Relaxed structures from a DFT study of interstitial H near the interface of amorphous Al2O3 on amorphous InGaZnO4

They can include metastable forms and reference structures, such as a clean host or a free molecule. Learned potentials proposed many of the starting structures, and made any amorphous part.

A periodic cell (Al52Ga20HIn20O158Zn20, net moment 1 μB), relaxed in r2SCAN:
271
Lattice="11 0 0 0 11 0 0 0 25.6374" pbc="T T T"
O 7.578 9.471 0.225
O 0.285 9.915 0.237
Ga 8.296 3.746 0.32
In 2.561 3.929 0.504
Zn 6.948 0.242 0.691
Zn 3.538 0.535 0.683
O 5.695 7.18 0.666
Ga 5.678 5.275 1.056
O 8.96 5.332 1.077
In 10.947 6.136 1.144
In 3.55 7.494 1.1
O 1.381 7.717 1.124
In 9.422 9.085 1.059
O 5.827 3.192 1.161
O 3.83 5.37 1.304
O 9.087 2.66 1.601
O 3.338 9.808 1.586
O 3.069 2.187 1.655
Zn 10.992 2.888 1.678
O 0.391 0.958 1.754
Zn 1.463 9.634 1.856
O 0.928 4.489 2.182
O 5.82 0.246 2.365
O 9.703 7.525 2.507
O 8.803 10.572 2.486
Ga 5.774 2.093 2.57
O 6.388 5.499 2.824
Zn 8.488 5.792 2.951
Ga 10.379 0.275 3.126
O 4.253 7.699 3.098
Ga 2.818 2.015 3.459
Zn 8.853 2.842 3.513
O 0.443 9.723 3.532
In 4.253 9.874 3.489
O 1.142 6.749 3.747
O 7.151 2.071 3.792
O 4.581 2.663 3.892
Zn 4.971 4.679 3.972
Ga 1.347 4.894 3.982
Ga 10.776 7.961 3.962
In 6.071 7.292 4.115
In 7.347 10.915 4.141
O 2.894 0.348 4.176
O 9.378 4.516 4.252
O 1.6 3.014 4.351
O 10.103 1.46 4.505
Zn 2.934 7.126 4.471
O 3.208 5.175 4.607
O 5.978 9.357 4.559
O 7.963 6.878 4.848
Zn 1.648 10.133 5.111
O 3.081 8.857 5.259
Ga 5.703 2.429 5.503
O 6.181 4.223 5.497
O 8.737 10.086 5.481
Zn 0.117 2.976 5.673
O 10.598 8.121 5.747
O 0.82 4.922 5.909
In 8.255 4.99 5.92
O 6.611 0.93 5.95
O 5.16 6.761 5.987
In 2.77 4.117 6.449
In 9.795 0.528 6.497
In 8.579 8.234 6.473
O 4.14 2.401 6.608
Zn 0.189 6.534 6.763
In 4.547 8.537 6.773
O 0.842 10.75 6.777
Zn 2.73 0.975 7.119
O 9.768 2.611 7.084
O 1.506 2.564 7.217
Zn 5.665 5.373 7.309
O 4.243 10.553 7.33
O 9.266 6.357 7.357
O 6.829 8.825 7.627
O 1.539 7.611 7.68
In 6.411 10.944 7.734
O 7.422 4.397 7.756
Ga 0.814 9.278 7.946
O 4.024 4.562 8.102
O 8.476 0.42 8.187
In 8.113 2.575 8.52
Ga 4.412 2.731 8.555
O 6.084 1.917 8.667
O 10.119 9.133 8.729
In 0.235 3.075 8.826
O 4.246 8.326 8.909
Zn 8.423 5.57 9.009
O 3.33 1.224 9.153
O 6.028 6.129 9.209
Ga 3.877 10.201 9.189
O 2.001 9.801 9.347
Zn 2.344 7.469 9.411
In 6.343 8.18 9.634
O 9.417 3.879 9.678
O 10.954 1.243 9.812
O 5.675 10.397 9.881
Zn 1.687 0.53 10.135
O 1.693 3.909 10.06
In 9.386 10.945 10.069
Ga 4.749 5.299 10.234
O 8.325 7.129 10.24
Ga 10.03 7.923 10.182
O 4.598 3.43 10.402
O 0.515 6.925 10.446
Zn 6.073 1.331 10.575
O 8.024 1.534 10.58
O 3.269 6.41 10.704
Ga 2.947 3.032 11.183
O 9.796 9.371 11.377
In 1.23 5.343 11.614
In 9.101 2.911 11.687
O 2.21 1.438 11.766
O 3.443 9.338 11.829
Ga 4.279 7.49 11.934
O 5.478 5.909 11.959
Zn 7.555 6.327 11.963
O 5.954 8.458 11.979
O 5.186 1.224 12.263
O 10.983 3.538 12.323
Zn 5.113 10.303 12.287
O 8.171 4.597 12.449
O 2.823 4.238 12.565
O 10.008 1.035 12.715
Ga 0.683 1.744 12.714
Ga 9.815 8.963 13.158
O 8.346 7.746 13.281
Ga 2.359 9.037 13.302
Zn 4.384 4.923 13.381
O 3.317 7.293 13.477
O 0.601 8.341 13.5
H 2.428 0.429 13.588
O 0.462 5.636 13.6
Ga 5.925 2.042 13.695
O 7.774 2.199 13.773
Ga 6.722 8.433 13.791
O 1.716 10.829 13.867
O 5.874 3.855 14.02
Al 7.753 4.066 14.077
O 6.295 10.191 14.062
Al 0.064 4.021 14.17
O 0.928 2.455 14.36
Al 0.645 6.981 14.656
O 9.542 9.949 14.665
In 9.327 1.074 14.778
O 9.425 3.779 14.887
O 7.488 5.577 15.06
O 3.167 9.2 15.075
O 5.75 7.592 15.231
Al 3.691 7.475 15.31
O 5.317 1.438 15.377
O 4.152 5.675 15.351
O 2.006 6.753 15.698
O 10.241 7.239 15.67
Al 2.051 10.398 15.721
Al 6.206 10.924 15.663
O 3.083 3.384 15.822
Al 5.847 5.671 15.828
O 0.694 4.278 16.025
Al 1.418 2.505 16.08
Al 2.489 5.039 16.076
Al 8.667 6.492 16.062
Al 9.864 8.98 16.144
O 7.837 0.329 16.222
O 2.286 0.997 16.305
Al 4.608 2.752 16.413
O 8.199 8.24 16.371
O 0.538 9.658 16.355
O 10.547 1.871 16.516
Al 9.784 3.548 16.703
O 5.758 4.086 16.781
O 5.548 9.741 16.787
Al 6.526 8.204 16.933
O 8.934 5.142 17.214
O 8.076 2.808 17.277
O 3.97 7.65 17.295
O 6.652 6.375 17.382
Al 7.278 4.33 17.644
O 2.764 10.148 17.655
Al 7.9 1.143 17.785
O 2.522 5.207 17.849
O 4.311 1.94 17.936
Al 4.224 9.291 17.856
O 1.556 2.588 18.049
Al 2.655 1.067 18.149
Al 1.016 9.58 18.076
Al 2.747 6.867 18.342
O 10.334 3.514 18.505
O 10.185 9.096 18.486
O 6.488 0.52 18.65
Al 10.894 1.78 18.616
O 1.386 7.947 18.561
Al 1.163 4.303 18.653
O 6.741 8.494 18.715
O 0.901 0.203 18.809
O 9.332 0.799 18.754
O 0.125 5.749 18.88
Al 9.464 5.051 19.216
Al 7.207 6.783 19.16
O 8.95 6.845 19.331
Al 10.705 7.435 19.264
O 7.477 4.746 19.35
Al 5.13 1.509 19.478
O 4.552 9.337 19.638
Al 9.479 10.283 19.642
Al 6.384 9.959 19.801
O 3.345 0.881 19.883
O 3.46 6.731 19.955
O 0.455 1.91 20.426
O 1.876 4.24 20.351
O 5.95 6.384 20.358
O 6 2.796 20.456
O 8.001 10.161 20.51
Al 0.984 0.196 20.706
Al 6.158 4.618 20.8
Al 4.845 7.755 20.756
O 2.076 9.754 20.838
O 5.569 0.345 20.88
O 9.779 4.71 20.941
O 0.117 7.479 20.991
Al 3.764 10.47 20.954
Al 2.951 5.467 21.071
O 10.462 10.346 21.058
Al 1.289 2.989 21.479
O 6.204 8.774 21.456
O 4.38 4.562 21.635
Al 6.603 1.65 21.83
Al 0.057 5.785 21.817
Al 1.67 8.174 21.777
O 3.616 8.239 22.016
Al 7.591 9.609 22.143
O 1.824 6.277 22.162
O 8.27 2.332 22.252
O 7.195 4.849 22.305
Al 8.882 4.192 22.395
O 1.001 0.474 22.515
O 2.691 2.452 22.492
O 0.426 3.963 22.64
O 3.866 10.929 22.762
Al 4.141 3.362 22.922
Al 10.613 10.242 22.864
O 6.979 0.091 23.006
O 9.066 9.075 22.983
O 5.609 2.391 23.127
O 9.78 5.943 23.082
Al 2.466 0.853 23.307
O 0.777 8.867 23.269
O 5.026 6.422 23.595
Al 4.146 7.893 23.647
Al 6.582 5.75 23.714
Al 9.274 7.462 23.766
Al 5.346 10.814 23.752
Al 8.714 1.725 23.879
O 10.006 0.529 24.178
O 9.313 3.54 24.205
O 7.576 7.162 24.196
O 5.365 9.108 24.249
Al 0.101 3.923 24.34
O 4.05 3.46 24.686
O 2.828 8.037 24.768
O 2.142 0.538 24.964
Al 5.707 2.625 25.023
Al 1.048 8.399 25.013
O 6.688 4.593 25.094
O 5.194 0.795 25.235
O 7.503 1.938 25.178
O 0.999 5.146 25.201
O 10.272 7.668 25.215
Al 6.557 8.214 25.217
O 0.582 2.574 25.362
Al 0.44 0.744 25.523

A periodic cell (Al52Ga20HIn20O158Zn20, net moment 1 μB), relaxed in r2SCAN:
271
Lattice="11 0 0 0 11 0 0 0 25.6374" pbc="T T T"
O 7.563 9.454 0.225
O 0.274 9.907 0.226
Ga 8.297 3.73 0.316
In 2.551 3.919 0.503
Zn 6.963 0.229 0.722
Zn 3.549 0.524 0.695
O 5.679 7.173 0.682
In 9.409 9.068 1.043
Ga 5.674 5.266 1.054
O 8.938 5.322 1.075
In 10.923 6.122 1.108
In 3.534 7.471 1.135
O 1.367 7.708 1.13
O 5.825 3.183 1.17
O 3.826 5.349 1.319
O 9.106 2.654 1.598
O 0.395 0.949 1.747
O 3.082 2.166 1.681
Zn 0.011 2.887 1.701
O 3.303 9.861 1.692
Zn 1.432 9.624 1.838
O 0.936 4.517 2.15
O 5.81 0.235 2.402
O 8.763 10.578 2.439
O 9.697 7.505 2.499
Ga 5.753 2.084 2.576
O 6.385 5.493 2.823
Zn 8.478 5.784 2.958
Ga 10.34 0.27 3.085
O 4.237 7.698 3.122
Ga 2.811 2.017 3.473
Zn 8.835 2.862 3.495
O 0.405 9.714 3.506
In 4.196 9.874 3.583
O 7.134 2.093 3.807
O 1.191 6.759 3.774
O 4.575 2.657 3.913
Ga 10.783 7.925 3.937
Zn 4.985 4.667 3.968
Ga 1.38 4.903 3.954
In 6.065 7.282 4.122
In 7.316 10.896 4.132
O 1.521 3.014 4.242
O 9.402 4.521 4.244
O 2.875 0.439 4.448
O 10.072 1.472 4.442
O 3.221 5.123 4.615
Zn 2.99 7.089 4.557
O 5.939 9.342 4.603
O 7.949 6.856 4.863
Zn 1.531 9.988 5.122
O 3.072 8.862 5.29
O 8.743 10.078 5.429
Ga 5.774 2.45 5.484
O 6.227 4.248 5.498
Zn 0.124 3.012 5.61
O 10.629 8.117 5.729
O 6.559 0.886 5.924
O 0.868 4.927 5.913
In 8.3 4.948 5.946
O 5.045 6.757 5.968
In 9.778 0.598 6.401
Zn 2.86 1.013 6.495
In 2.788 4.16 6.513
In 8.599 8.234 6.453
O 4.22 2.475 6.626
O 0.714 10.709 6.716
Zn 0.218 6.523 6.754
In 4.634 8.589 6.78
O 9.744 2.744 6.979
O 1.564 2.48 7.094
O 4.216 10.641 7.216
Zn 5.676 5.41 7.289
O 9.302 6.334 7.32
O 6.773 8.775 7.499
O 1.524 7.639 7.691
In 6.491 10.906 7.731
O 7.39 4.434 7.815
Ga 0.645 9.255 7.871
O 8.497 0.551 8.03
O 4.057 4.557 8.153
In 8.106 2.616 8.546
Ga 4.405 2.637 8.584
O 9.941 9.034 8.625
O 6.06 1.798 8.728
In 0.231 3.009 8.704
Ga 3.55 10.355 8.944
Zn 8.549 5.553 8.991
O 4.335 8.689 9.042
O 5.888 6.271 9.149
O 3.311 1.175 9.285
O 1.79 9.792 9.316
Zn 2.221 7.573 9.476
O 10.725 1.183 9.646
O 9.503 3.91 9.617
In 6.42 8.232 9.647
O 6.862 10.28 9.906
O 1.678 3.848 9.956
In 9.074 10.852 9.965
Zn 1.428 0.574 10.062
Ga 4.649 5.256 10.062
O 8.313 7.067 10.237
Ga 9.988 7.918 10.162
O 4.535 3.398 10.377
O 0.48 6.922 10.424
Zn 6.208 1.177 10.62
O 8.072 1.668 10.559
O 3.271 6.477 10.635
Ga 2.867 2.962 11.139
O 9.818 9.395 11.313
In 1.149 5.281 11.553
O 2.126 1.351 11.706
In 9.292 2.864 11.661
O 5.499 5.775 11.907
Zn 7.58 6.213 11.94
H 2.901 10.903 11.912
Ga 4.348 7.233 11.976
O 5.744 8.479 12.049
O 3.233 9.965 11.978
O 5.254 1.187 12.255
O 0.044 3.609 12.285
O 8.198 4.502 12.421
O 2.827 4.246 12.455
Zn 5.098 10.301 12.543
O 10.084 1.085 12.818
Ga 0.891 1.289 13.078
Ga 9.786 8.955 13.089
O 8.284 7.743 13.173
Zn 4.388 4.728 13.351
O 3.285 7.529 13.394
O 0.538 8.29 13.432
Ga 2.236 9.169 13.383
O 0.56 5.614 13.61
Ga 5.963 1.996 13.719
Ga 6.702 8.4 13.801
O 7.788 2.157 13.853
O 5.896 3.806 14.019
O 1.454 10.782 13.996
Al 0.088 3.994 14.079
Al 7.789 4.026 14.064
O 6.322 10.17 14.128
O 1.044 2.535 14.365
Al 0.625 6.974 14.629
O 9.463 9.91 14.602
In 9.316 1.043 14.82
O 9.464 3.808 14.86
O 7.468 5.567 15.027
O 3.102 9.25 15.13
O 4.13 5.704 15.24
O 5.725 7.6 15.23
Al 3.66 7.525 15.288
O 5.324 1.422 15.403
O 10.205 7.224 15.619
O 1.998 6.782 15.668
Al 1.936 10.451 15.712
Al 6.216 10.92 15.726
O 3.097 3.412 15.844
Al 5.819 5.672 15.798
Al 1.429 2.533 16.109
O 0.689 4.284 16.092
Al 2.47 5.063 16.06
Al 8.642 6.473 16.051
Al 9.821 8.964 16.062
O 7.856 0.281 16.277
O 2.272 1.013 16.347
Al 4.601 2.742 16.431
O 8.177 8.225 16.36
O 0.446 9.668 16.408
O 10.55 1.874 16.491
Al 9.822 3.569 16.676
O 5.737 4.098 16.765
O 5.53 9.733 16.817
Al 6.506 8.197 16.952
O 8.067 2.802 17.249
O 8.923 5.136 17.201
O 3.957 7.652 17.286
O 6.639 6.37 17.365
Al 7.271 4.322 17.622
O 2.718 10.153 17.709
Al 7.905 1.153 17.811
O 2.526 5.229 17.837
Al 4.18 9.298 17.858
O 4.301 1.937 17.957
O 1.548 2.593 18.081
Al 0.972 9.579 18.117
Al 2.635 1.057 18.176
Al 2.741 6.878 18.349
O 10.318 3.513 18.503
Al 1.161 4.319 18.634
O 1.373 7.939 18.572
O 10.186 9.092 18.604
O 6.482 0.524 18.66
Al 10.89 1.794 18.658
O 6.743 8.481 18.728
O 0.874 0.212 18.848
O 9.326 0.821 18.792
O 0.115 5.747 18.894
Al 9.457 5.038 19.22
Al 7.199 6.767 19.159
O 7.457 4.732 19.336
O 8.937 6.822 19.342
Al 10.688 7.432 19.293
Al 5.119 1.503 19.493
O 4.546 9.333 19.642
Al 9.474 10.305 19.686
Al 6.377 9.953 19.804
O 3.334 0.882 19.91
O 3.46 6.735 19.96
O 1.881 4.248 20.344
O 5.944 6.376 20.363
O 0.447 1.918 20.462
O 5.99 2.788 20.472
O 7.984 10.171 20.529
Al 0.973 0.202 20.739
Al 6.151 4.61 20.797
Al 4.843 7.754 20.761
O 5.563 0.337 20.892
O 9.769 4.694 20.947
O 2.061 9.75 20.857
O 0.104 7.467 21.019
Al 3.754 10.461 20.967
Al 2.952 5.47 21.074
O 10.441 10.376 21.11
Al 1.305 3.003 21.479
O 6.199 8.765 21.469
O 4.377 4.561 21.646
Al 6.595 1.641 21.837
Al 0.055 5.771 21.826
Al 1.661 8.166 21.785
O 3.612 8.237 22.027
O 1.827 6.275 22.17
Al 7.584 9.605 22.155
O 8.26 2.325 22.26
O 7.185 4.84 22.307
Al 8.87 4.183 22.397
O 2.693 2.451 22.502
O 1.006 0.466 22.551
O 0.439 3.972 22.64
O 3.868 10.924 22.779
Al 4.141 3.36 22.931
Al 10.611 10.238 22.894
O 6.979 0.088 23.023
O 9.056 9.067 23.002
O 5.604 2.381 23.142
O 9.769 5.926 23.09
Al 2.474 0.854 23.325
O 0.775 8.855 23.281
O 5.014 6.416 23.619
Al 6.57 5.738 23.716
Al 4.138 7.89 23.659
Al 9.261 7.447 23.764
Al 5.348 10.808 23.767
Al 8.704 1.713 23.882
O 10.002 0.529 24.198
O 9.318 3.525 24.206
O 7.566 7.144 24.206
Al 0.104 3.917 24.334
O 5.359 9.101 24.258
O 4.045 3.446 24.698
O 2.836 8.051 24.802
O 2.151 0.532 24.984
Al 5.708 2.616 25.032
Al 1.047 8.389 25.015
O 6.677 4.577 25.094
O 7.503 1.934 25.191
O 1 5.152 25.18
O 10.264 7.656 25.213
Al 6.542 8.196 25.222
O 5.202 0.782 25.258
O 0.602 2.579 25.367
Al 0.443 0.745 25.521

A periodic cell (Al52Ga20HIn20O158Zn20, charge -1), relaxed in r2SCAN:
271
Lattice="11 0 0 0 11 0 0 0 25.6374" pbc="T T T"
O 7.569 9.472 0.223
O 0.289 9.921 0.226
Ga 8.287 3.76 0.31
In 2.544 3.937 0.467
Zn 6.939 0.248 0.675
Zn 3.538 0.553 0.676
O 5.688 7.185 0.677
Ga 5.658 5.273 1.042
In 9.42 9.103 1.045
O 5.811 3.201 1.147
O 8.927 5.35 1.089
In 10.917 6.149 1.134
In 3.53 7.494 1.1
O 1.366 7.723 1.122
O 3.809 5.373 1.27
O 3.039 2.212 1.63
O 9.085 2.68 1.589
O 3.336 9.817 1.56
O 0.38 0.97 1.74
Zn 10.993 2.901 1.668
Zn 1.464 9.647 1.853
O 0.892 4.523 2.185
O 5.803 0.282 2.33
O 9.709 7.548 2.496
O 8.807 10.594 2.456
Ga 5.782 2.118 2.568
O 6.35 5.488 2.809
Zn 8.471 5.809 2.97
Ga 10.379 0.279 3.121
O 4.186 7.703 3.098
Ga 2.801 2.043 3.435
Zn 8.85 2.856 3.498
O 0.461 9.748 3.539
In 4.246 9.887 3.463
O 7.159 2.069 3.795
O 1.158 6.797 3.776
O 4.563 2.677 3.869
Zn 4.948 4.687 3.99
Ga 1.34 4.939 3.972
Ga 10.779 7.995 3.951
O 2.872 0.36 4.103
In 6.022 7.281 4.067
In 7.326 10.928 4.114
O 1.598 3.052 4.336
O 9.356 4.517 4.265
O 6.014 9.334 4.404
O 10.108 1.477 4.484
O 3.189 5.207 4.601
Zn 2.935 7.171 4.551
O 7.917 6.854 4.787
Zn 1.676 10.213 5.149
O 3.123 8.933 5.288
O 8.744 10.12 5.412
Ga 5.656 2.428 5.494
O 6.185 4.2 5.46
Zn 0.074 2.998 5.624
O 10.511 8.111 5.719
O 6.364 0.815 5.873
O 0.78 4.944 5.899
In 8.198 4.972 5.924
O 5.133 6.815 5.957
In 2.716 4.136 6.427
In 8.48 8.26 6.378
In 9.773 0.544 6.488
O 4.105 2.463 6.61
Zn 0.1 6.555 6.752
In 4.559 8.603 6.828
O 0.758 10.71 6.774
O 9.707 2.654 7.023
O 1.441 2.535 7.17
Zn 2.756 1.058 7.314
O 9.167 6.385 7.311
Zn 5.682 5.576 7.377
O 6.709 8.912 7.481
O 4.09 10.627 7.573
O 1.495 7.58 7.672
In 6.269 0.005 7.785
O 7.34 4.427 7.772
O 4.004 4.737 7.974
Ga 0.831 9.269 7.988
O 8.383 0.47 8.09
In 8.085 2.593 8.525
Ga 4.494 2.975 8.476
O 6.05 1.972 8.604
In 0.179 3.095 8.781
O 4.136 8.212 8.847
O 10.161 9.076 8.776
Zn 8.404 5.608 9.019
O 3.18 1.832 9.339
O 6.266 6.347 9.255
Zn 2.454 7.135 9.28
O 1.94 10.018 9.33
Ga 3.793 9.925 9.421
O 9.394 3.885 9.617
O 10.722 1.271 9.825
In 6.913 8.42 9.757
O 1.632 4.095 9.9
Zn 1.513 0.706 10.032
O 5.423 10.584 10.018
In 9.117 10.769 10.013
O 4.829 3.624 10.316
Ga 10.248 7.942 10.297
Ga 5.102 5.459 10.375
O 8.672 6.959 10.419
O 0.77 6.98 10.505
Zn 5.949 1.522 10.588
O 7.931 1.556 10.589
O 3.5 6.395 10.709
Ga 2.995 3.161 10.803
O 10.034 9.419 11.453
In 9.252 2.802 11.598
In 1.278 5.332 11.656
O 3.431 9.378 11.749
O 2.217 1.483 11.757
Ga 4.345 7.557 11.939
O 5.966 8.539 12.042
H 3.055 1.101 12.098
O 5.663 5.987 12.104
Zn 7.779 6.262 12.088
O 0.023 3.628 12.192
Zn 5.184 10.356 12.193
O 5.031 1.295 12.308
O 2.933 4.176 12.357
O 8.225 4.448 12.443
O 10.095 1.137 12.881
Ga 0.895 1.299 13.127
Ga 9.88 8.96 13.211
Zn 4.398 4.9 13.32
O 8.381 7.768 13.32
Ga 2.345 9.076 13.263
O 3.334 7.337 13.45
O 0.625 8.254 13.52
Ga 5.871 2.033 13.743
O 0.626 5.549 13.729
Ga 6.741 8.469 13.799
O 1.626 10.777 13.845
O 7.716 2.136 13.886
Al 10.998 3.944 13.939
O 5.871 3.853 14.031
Al 7.772 3.99 14.076
O 6.34 10.24 14.073
O 1.034 2.595 14.387
Al 0.678 6.953 14.721
O 9.558 9.929 14.722
In 9.264 1.043 14.86
O 9.487 3.768 14.873
O 7.518 5.537 15.04
O 3.163 9.22 15.06
O 5.767 7.592 15.221
O 4.159 5.677 15.307
Al 3.708 7.497 15.287
O 5.296 1.428 15.428
Al 1.998 10.43 15.595
O 10.258 7.213 15.709
Al 6.207 10.926 15.682
Al 5.86 5.638 15.779
O 2.044 6.763 15.761
O 3.09 3.388 15.869
Al 1.424 2.517 16.145
Al 2.53 5.048 16.117
Al 8.669 6.474 16.064
Al 9.879 8.957 16.212
O 7.829 0.284 16.288
O 2.263 0.977 16.31
O 0.722 4.255 16.398
O 8.203 8.213 16.381
O 0.57 9.634 16.358
O 10.559 1.852 16.503
Al 4.605 2.743 16.452
Al 9.857 3.557 16.704
O 5.759 4.076 16.777
O 5.561 9.734 16.792
Al 6.521 8.182 16.923
O 8.941 5.119 17.211
O 8.08 2.789 17.259
O 4.005 7.665 17.296
O 6.662 6.351 17.359
Al 7.289 4.313 17.624
O 2.795 10.167 17.736
Al 7.895 1.145 17.819
O 2.625 5.215 17.888
Al 4.246 9.301 17.865
O 4.303 1.927 17.968
O 1.563 2.524 18.111
Al 1.064 9.577 18.061
Al 2.659 1.029 18.165
Al 2.778 6.885 18.337
O 10.172 9.073 18.435
O 10.305 3.476 18.541
Al 1.143 4.312 18.487
O 1.396 7.941 18.563
O 6.48 0.514 18.676
Al 10.897 1.767 18.666
O 6.738 8.475 18.712
O 0.87 0.164 18.842
O 9.329 0.79 18.776
O 0.114 5.743 18.831
Al 7.207 6.764 19.141
Al 9.469 5.032 19.204
Al 10.707 7.417 19.235
O 7.467 4.729 19.338
O 8.947 6.829 19.327
Al 5.118 1.492 19.503
Al 9.496 10.257 19.625
O 4.574 9.332 19.656
Al 6.393 9.945 19.801
O 3.344 0.866 19.921
O 3.466 6.758 19.965
O 1.836 4.256 20.297
O 5.955 6.376 20.353
O 0.437 1.875 20.468
O 5.997 2.786 20.463
O 8.014 10.134 20.503
Al 0.981 0.167 20.72
Al 6.156 4.611 20.78
Al 4.857 7.749 20.763
O 2.077 9.729 20.846
O 5.583 0.333 20.906
O 9.77 4.71 20.937
Al 2.934 5.454 21.02
O 0.119 7.46 20.968
Al 3.762 10.441 20.968
O 10.46 10.305 21.061
Al 1.288 3.012 21.433
O 6.217 8.758 21.477
O 4.366 4.557 21.609
Al 6.602 1.647 21.828
Al 0.061 5.774 21.797
Al 1.672 8.151 21.763
O 3.628 8.25 22.023
O 1.832 6.267 22.145
Al 7.6 9.608 22.141
O 8.268 2.331 22.249
O 7.189 4.845 22.297
Al 8.874 4.188 22.382
O 1 0.423 22.534
O 2.676 2.449 22.47
O 0.432 3.966 22.625
O 3.863 10.927 22.771
Al 4.13 3.359 22.895
Al 10.613 10.216 22.864
O 6.994 0.09 23.019
O 9.064 9.07 22.994
O 5.604 2.394 23.119
O 9.789 5.939 23.08
Al 2.46 0.856 23.299
O 0.764 8.827 23.265
O 5.022 6.421 23.602
Al 4.144 7.893 23.649
Al 6.579 5.749 23.702
Al 5.348 10.811 23.746
Al 9.274 7.454 23.762
Al 8.704 1.718 23.875
O 9.999 0.53 24.181
O 9.304 3.545 24.198
O 7.574 7.154 24.198
Al 0.089 3.936 24.319
O 5.361 9.108 24.256
O 4.039 3.463 24.662
O 2.823 8.032 24.769
O 2.14 0.563 24.962
Al 5.698 2.63 25.008
Al 1.044 8.394 25.01
O 6.68 4.594 25.083
O 5.189 0.802 25.222
O 7.496 1.947 25.174
O 0.977 5.159 25.193
O 10.258 7.672 25.218
Al 6.552 8.208 25.217
O 0.574 2.591 25.35
Al 0.436 0.754 25.51
